Relaxed structures: F-43m BeTe(110) on P4/nmm SnO(001)

2 cells of BeTe(110) on 3 of SnO(001), with [1-10] along [100]; the film is strained by +0.9% and −4.9% in the plane and +0.5% along its normal. The learned potential PET-MAD placed the film on the substrate, for up to three pairs of terminations. DFT then relaxed up to 6 Å on each side of the interface, with the rest of the substrate held and the rest of the film rigid, and the same atoms of each slab alone.

The interface (20 Be, 30 O, 30 Sn and 20 Te atoms), relaxed in r2SCAN+rVV10:
100
Lattice="3.7972 0 0 0 11.3917 0 0 0 56" pbc="T T F"
Sn 3.792 1.901 6.881
Sn 3.792 5.698 6.881
Sn 3.792 9.496 6.881
O 3.792 0.003 8.043
O 1.893 1.902 8.043
O 3.792 3.801 8.043
O 1.893 5.699 8.043
O 3.792 7.598 8.043
O 1.893 9.496 8.043
Sn 1.894 0.003 9.195
Sn 1.894 3.8 9.195
Sn 1.894 7.598 9.195
Sn 0 1.899 11.787
Sn 0 5.696 11.787
Sn 0 9.493 11.787
O 0 0 12.938
O 1.899 1.899 12.938
O 0 3.797 12.938
O 1.899 5.696 12.938
O 0 7.594 12.938
O 1.899 9.493 12.938
Sn 1.899 0 14.09
Sn 1.899 3.797 14.09
Sn 1.899 7.594 14.09
Sn 0 1.899 16.557
Sn 0 5.696 16.557
Sn 0 9.493 16.557
O 0 0 17.709
O 1.899 1.899 17.709
O 0 3.797 17.709
O 1.899 5.696 17.709
O 0 7.594 17.709
O 1.899 9.493 17.709
Sn 1.899 0 18.861
Sn 1.899 3.797 18.861
Sn 1.899 7.594 18.861
Sn 0 1.899 21.328
Sn 0 5.696 21.328
Sn 0 9.493 21.328
O 0 0 22.48
O 1.899 1.899 22.48
O 0 3.797 22.48
O 1.899 5.696 22.48
O 0 7.594 22.48
O 1.899 9.493 22.48
Sn 1.899 0 23.631
Sn 1.899 3.797 23.631
Sn 1.899 7.594 23.631
Sn 0.004 5.666 25.997
Sn 0.005 1.839 26.38
Sn 0.005 9.534 26.459
O 1.903 5.768 27.028
O 0.003 3.834 27.208
O 0.005 7.548 27.379
O 1.903 1.867 27.553
O 1.903 9.458 27.66
O 0.005 11.364 27.709
Sn 1.903 7.378 28.429
Sn 1.902 3.915 28.478
Sn 1.903 0 28.788
Te 0.004 2.553 30.91
Be 1.903 7.381 30.957
Te 0.005 8.823 30.972
Be 1.903 1.147 31.117
Te 1.903 5.638 32.719
Be 0.005 4.141 32.8
Be 0.005 9.864 33.106
Te 1.903 11.283 33.115
Te 0.005 2.841 34.905
Be 1.903 6.928 34.874
Be 1.903 1.383 34.99
Te 0.005 8.384 34.976
Be 0.005 4.15 36.94
Te 1.904 5.614 36.939
Be 0.005 9.846 36.94
Te 1.904 11.31 36.939
Be 1.903 1.302 38.946
Te 0.005 2.766 38.945
Be 1.903 6.998 38.946
Te 0.005 8.462 38.945
Be 0.005 4.15 40.953
Te 1.904 5.614 40.952
Be 0.005 9.846 40.953
Te 1.904 11.31 40.952
Be 1.903 1.302 42.959
Te 0.005 2.766 42.958
Be 1.903 6.998 42.959
Te 0.005 8.462 42.958
Be 0.006 4.163 44.937
Be 0.006 9.858 44.937
Te 1.905 5.628 44.965
Te 1.905 11.324 44.965
Te 0.007 2.765 46.931
Te 0.007 8.461 46.931
Be 1.905 1.292 47.027
Be 1.905 6.987 47.027
Be 0.005 4.577 48.453
Be 0.005 10.273 48.453
Te 1.904 0.045 49.128
Te 1.904 5.741 49.128

The strained slab of F-43m BeTe(110) alone (20 Be and 20 Te atoms), relaxed in r2SCAN+rVV10:
40
Lattice="3.7972 0 0 0 11.3917 0 0 0 32" pbc="T T F"
Te 0.005 2.884 6.822
Te 0.005 8.58 6.821
Be 1.903 1.72 7.498
Be 1.903 7.416 7.497
Be 0.006 4.13 8.922
Be 0.006 9.826 8.922
Te 1.905 5.604 9.017
Te 1.905 11.3 9.017
Be 1.904 1.303 11.011
Te 0.007 2.769 10.98
Be 1.903 6.997 11.011
Te 0.005 8.463 10.982
Be 0.004 4.138 12.991
Te 1.903 5.602 12.99
Be 0.004 9.834 12.991
Te 1.903 11.298 12.99
Be 1.903 1.29 14.997
Te 0.005 2.755 14.996
Be 1.903 6.986 14.997
Te 0.005 8.45 14.996
Be 0.004 4.138 17.003
Te 1.903 5.602 17.003
Be 0.004 9.834 17.003
Te 1.903 11.298 17.003
Be 1.903 1.29 19.01
Te 0.005 2.755 19.009
Be 1.903 6.986 19.01
Te 0.005 8.45 19.009
Be 0.005 4.151 20.988
Te 1.905 5.616 21.016
Be 0.005 9.847 20.988
Te 1.905 11.312 21.016
Te 0.006 2.754 22.982
Te 0.006 8.45 22.982
Be 1.905 1.28 23.078
Be 1.905 6.976 23.078
Be 0.004 4.565 24.504
Be 0.004 10.261 24.504
Te 1.904 0.033 25.179
Te 1.904 5.729 25.179
